Relaxed crystal structures

Co8Si15As (F-43m), no spin, relaxed in r2SCAN:
{"group": "F-43m", "cell": {"a": 10.664}, "sites": [["As", "4a", 0, 0, 0], ["Si", "4b", 0.5, 0.5, 0.5], ["Si", "4c", 0.25, 0.25, 0.25], ["Si", "4d", 0.75, 0.75, 0.75], ["Si", "24f", 0.2548, 0, 0], ["Si", "24g", 0, 0.25, 0.25], ["Co", "16e", 0.1253, 0.1253, 0.1253], ["Co", "16e", 0.6253, 0.6253, 0.6253]]}

CoSi2 (Fm-3m), no spin, relaxed in r2SCAN:
{"group": "Fm-3m", "cell": {"a": 5.315}, "sites": [["Co", "4a", 0, 0, 0], ["Si", "8c", 0.25, 0.25, 0.25]]}

NiRuSi2 (P21), relaxed in r2SCAN:
{"group": "P2_1", "cell": {"a": 4.565, "b": 4.611, "c": 4.56, "beta": 89.94}, "sites": [["Ru", "2a", 0.1514, 0.135, 0.8782], ["Ni", "2a", 0.3565, 0.8442, 0.3993], ["Si", "2a", 0.8295, 0.8343, 0.5995], ["Si", "2a", 0.652, 0.1478, 0.0929]]}

CoNiSi2 (R3), relaxed in r2SCAN:
{"group": "R3", "cell": {"a": 6.253, "c": 15.273}, "sites": [["Ni", "3a", 0, 0, 0.075], ["Co", "3a", 0, 0, 0.5816], ["Co", "9b", 0.9328, 0.3576, 0.147], ["Ni", "9b", 0.9324, 0.3715, 0.6467], ["Si", "3a", 0, 0, 0.43], ["Si", "3a", 0, 0, 0.9241], ["Si", "9b", 0.7215, 0.9575, 0.1961], ["Si", "9b", 0.7393, 0.9653, 0.6983]]}
